Relaxed structures: P63/mmc Re(10-10) on R-3m CuAlO2(01-12)

4 cells of Re(10-10) on 3 of CuAlO2(01-12), with [1-210] along [2-1-10]; the film is strained by +3.0% and −0.8% in the plane and −0.5% along its normal. The learned potential PET-MAD placed the film on the substrate, for up to three pairs of terminations. DFT then relaxed up to 6 Å on each side of the interface, with the rest of the substrate held and the rest of the film rigid, and the same atoms of each slab alone.

The interface (Al24Cu24O48Re40), relaxed in r2SCAN+rVV10:
136
Lattice="2.8343 0 0 0 17.6419 0 0 0 43.2" pbc="T T F"
O 1.416 2.818 6.891
O 1.416 8.699 6.891
O 1.416 14.579 6.891
Cu 1.417 1.032 7.379
Cu 1.417 6.912 7.379
Cu 1.417 12.793 7.379
Al 2.834 3.791 7.455
Al 2.834 9.671 7.455
Al 2.834 15.552 7.455
O 1.416 5.087 7.8
O 1.416 10.967 7.8
O 1.416 16.848 7.8
O 2.833 3.541 9.289
O 2.833 9.421 9.289
O 2.833 15.302 9.289
Al 1.416 4.711 9.73
Al 1.416 10.591 9.73
Al 1.416 16.472 9.73
Cu 0.001 1.752 9.76
Cu 0.001 7.633 9.76
Cu 0.001 13.514 9.76
O 2.834 5.853 10.238
O 2.834 11.734 10.238
O 2.834 17.615 10.238
O 1.417 4.255 11.586
O 1.417 10.135 11.586
O 1.417 16.016 11.586
Cu 1.417 2.466 12.096
Al 0 5.406 12.096
Cu 1.417 8.346 12.096
Al 0 11.286 12.096
Cu 1.417 14.227 12.096
Al 0 17.167 12.096
O 1.417 0.677 12.614
O 1.417 6.558 12.614
O 1.417 12.438 12.614
O 0 4.937 13.935
O 0 10.818 13.935
O 0 16.698 13.935
Al 1.417 0.208 14.453
Cu 0 3.149 14.453
Al 1.417 6.089 14.453
Cu 0 9.029 14.453
Al 1.417 11.969 14.453
Cu 0 14.91 14.453
O 0 1.36 14.972
O 0 7.241 14.972
O 0 13.121 14.972
O 1.417 5.62 16.293
O 1.417 11.501 16.293
O 1.417 17.381 16.293
Al 0 0.891 16.811
Cu 1.417 3.832 16.811
Al 0 6.772 16.811
Cu 1.417 9.712 16.811
Al 0 12.653 16.811
Cu 1.417 15.593 16.811
O 1.417 2.043 17.329
O 1.417 7.924 17.329
O 1.417 13.804 17.329
O 0 0.422 18.651
O 0 6.303 18.651
O 0 12.184 18.651
Al 1.417 1.574 19.169
Cu 0 4.515 19.169
Al 1.417 7.455 19.169
Cu 0 10.395 19.169
Al 1.417 13.335 19.169
Cu 0 16.276 19.169
O 0 2.722 19.669
O 0 8.614 19.671
O 0 14.49 19.712
O 1.417 1.116 21.024
O 1.417 6.99 20.978
O 1.417 12.875 21.06
Cu 1.417 5.205 21.395
Al 0 2.298 21.505
Al 0 8.117 21.503
Cu 1.417 11.087 21.544
Cu 1.417 16.969 21.546
Al 0 14.028 21.591
O 1.417 3.459 21.965
O 1.417 9.295 22.001
O 1.417 15.183 22.094
O 0 7.622 23.305
O 0 1.933 23.377
O 0 13.602 23.508
Cu 0 0.112 23.746
Al 1.417 3.144 23.81
Al 1.417 8.795 23.8
Al 1.417 14.823 23.992
Cu 0 11.739 24.095
O 2.834 4.239 24.264
O 0 9.826 24.406
O 0 16.007 24.386
Cu 2.834 6.325 24.801
Re 2.834 8.593 26.324
Re 2.834 17.287 26.328
Re 2.834 4.145 26.357
Re 2.834 13.012 26.374
Re 1.417 1.892 27.042
Re 1.417 6.389 27.08
Re 1.417 10.813 27.102
Re 1.417 15.136 27.126
Re 1.417 4.139 28.635
Re 1.417 8.555 28.615
Re 1.417 17.382 28.62
Re 1.417 12.951 28.665
Re 2.834 1.94 29.378
Re 2.834 6.343 29.423
Re 2.834 10.753 29.402
Re 2.834 15.174 29.42
Re 2.834 4.134 31.001
Re 2.834 8.549 31.006
Re 2.834 12.961 31.026
Re 2.834 17.377 31.006
Re 1.417 1.935 31.764
Re 1.417 6.345 31.764
Re 1.417 10.755 31.764
Re 1.417 15.166 31.764
Re 1.417 4.138 33.369
Re 1.417 8.548 33.369
Re 1.417 12.959 33.369
Re 1.417 17.369 33.369
Re 2.834 1.93 34.165
Re 2.834 6.34 34.165
Re 2.834 10.751 34.165
Re 2.834 15.161 34.165
Re 2.831 4.137 35.745
Re 2.831 8.547 35.745
Re 2.831 12.958 35.745
Re 2.831 17.369 35.745
Re 1.417 1.93 36.359
Re 1.417 6.34 36.359
Re 1.417 10.751 36.359
Re 1.417 15.161 36.359

The strained slab of P63/mmc Re(10-10) alone (Re40), relaxed in r2SCAN+rVV10:
40
Lattice="2.8343 0 0 0 17.6419 0 0 0 23.04" pbc="T T F"
Re 2.834 4.184 6.548
Re 2.834 8.594 6.548
Re 2.834 13.005 6.548
Re 2.834 17.415 6.548
Re 1.415 1.979 7.18
Re 1.415 6.389 7.18
Re 1.415 10.8 7.18
Re 1.415 15.21 7.18
Re 1.416 4.183 8.777
Re 1.416 8.594 8.777
Re 1.416 13.004 8.777
Re 1.416 17.415 8.777
Re 2.833 1.979 9.529
Re 2.833 6.389 9.529
Re 2.833 10.8 9.529
Re 2.833 15.21 9.529
Re 2.833 4.183 11.149
Re 2.833 8.594 11.149
Re 2.833 13.004 11.149
Re 2.833 17.415 11.149
Re 1.416 1.979 11.895
Re 1.416 6.389 11.895
Re 1.416 10.8 11.895
Re 1.416 15.21 11.895
Re 1.417 4.182 13.5
Re 1.417 8.593 13.5
Re 1.417 13.003 13.5
Re 1.417 17.414 13.5
Re 2.833 1.974 14.295
Re 2.833 6.385 14.295
Re 2.833 10.795 14.295
Re 2.833 15.206 14.295
Re 2.831 4.181 15.876
Re 2.831 8.592 15.876
Re 2.831 13.002 15.876
Re 2.831 17.413 15.876
Re 1.417 1.974 16.489
Re 1.417 6.385 16.489
Re 1.417 10.795 16.489
Re 1.417 15.205 16.489
